Relaxed surfaces of Dy5SiS5 (Cm)

Miller indices refer to the conventional cell with roughly a = 6.8 Å, b = 11.8 Å, c = 6.8 Å, beta = 109.5°. A slab's termination, or an adsorbate's site, needn't be the most stable one. Unless it was free, the lattice is the bulk crystal's, which may come from another functional.

A (10-1) slab (15 Dy, 15 S and 3 Si atoms), relaxed in RPBE with the first 11 atoms held:
33
Lattice="8.0231 0 0 0 12.0324 0 0 0 21.0688" pbc="T T F"
Dy 6.029 1.94 10.478
Dy 1.97 2 10.489
S 4.062 3.939 10.481
S 7.955 3.963 10.499
S 4.062 8.093 10.481
S 7.955 8.07 10.499
Dy 1.97 10.033 10.489
Dy 6.029 10.093 10.478
Si 0.014 0 10.591
S 3.976 0 10.575
Dy 6.015 6.016 10.569
Si 2.057 6.016 7.164
S 6.129 2.144 7.646
S 6.129 9.888 7.646
S 1.936 2.081 7.702
S 5.991 6.016 7.724
S 1.936 9.952 7.702
Dy 0.003 0 7.829
Dy 3.96 4.001 7.778
Dy 0.068 4.087 7.805
Dy 0.068 7.945 7.805
Dy 3.96 8.031 7.778
Dy 3.993 0 13.218
Dy 7.995 3.992 13.188
Dy 3.991 4.09 13.158
Dy 3.991 7.942 13.158
Dy 7.995 8.041 13.188
S 2.108 2.102 13.34
S 5.863 2.08 13.319
S 2.108 9.931 13.34
S 5.863 9.952 13.319
Si 6.048 6.016 13.5
S 1.94 6.016 13.572

A (10-1) slab with N added as an adsorbate (15 Dy, 1 N, 15 S and 3 Si atoms), relaxed in RPBE with the first 22 atoms held:
34
Lattice="8.0231 0 0 0 12.0324 0 0 0 21.0688" pbc="T T F"
S 1.94 6.016 6.247
Si 6.048 6.016 6.319
S 2.108 2.102 6.479
S 5.863 2.08 6.5
S 2.108 9.931 6.479
S 5.863 9.952 6.5
Dy 3.993 0 6.601
Dy 7.995 3.992 6.631
Dy 7.995 8.041 6.631
Dy 3.991 4.09 6.661
Dy 3.991 7.942 6.661
Si 0.014 0 9.228
S 3.976 0 9.244
Dy 6.029 1.94 9.341
Dy 1.97 2 9.329
S 4.062 3.939 9.338
S 7.955 3.963 9.32
Dy 6.015 6.016 9.25
S 4.062 8.093 9.338
S 7.955 8.07 9.32
Dy 1.97 10.033 9.329
Dy 6.029 10.093 9.341
Dy 0.025 0 11.998
Dy 4.039 3.863 12.025
S 5.79 6.016 11.979
Dy 4.039 8.17 12.025
S 1.963 2.047 12.131
Dy 0.124 4.126 12.12
Dy 0.125 7.907 12.12
S 1.963 9.986 12.131
S 6.171 2.123 12.195
S 6.172 9.909 12.196
Si 2.272 6.016 12.753
N 0.561 6.016 13.116

A (10-1) slab with N added as an adsorbate (15 Dy, 1 N, 15 S and 3 Si atoms), relaxed in RPBE with the first 22 atoms held:
34
Lattice="8.0231 0 0 0 12.0324 0 0 0 21.0688" pbc="T T F"
Si 2.057 6.016 5.914
S 6.129 2.144 6.396
S 6.129 9.888 6.396
S 1.936 2.081 6.452
Dy 3.96 4.001 6.528
S 5.991 6.016 6.474
Dy 3.96 8.031 6.528
S 1.936 9.952 6.452
Dy 0.003 0 6.579
Dy 0.068 4.087 6.555
Dy 0.068 7.945 6.555
Dy 6.029 1.94 9.228
Dy 1.97 2 9.239
S 4.062 3.939 9.231
S 7.955 3.963 9.249
S 4.062 8.093 9.231
S 7.955 8.07 9.249
Dy 1.97 10.033 9.239
Dy 6.029 10.093 9.228
Si 0.014 0 9.341
S 3.976 0 9.325
Dy 6.015 6.016 9.319
S 5.898 1.864 11.923
Dy 3.929 7.982 11.912
Dy 0.014 8.128 11.942
Dy 3.959 0.027 11.975
S 5.84 9.964 12.032
S 2.155 2.117 12.093
Dy 7.917 4.031 12.11
Dy 4.179 4.068 12.095
S 2.081 9.971 12.081
Si 6.061 6.188 12.297
S 1.944 6.082 12.439
N 6.078 4.628 13.118
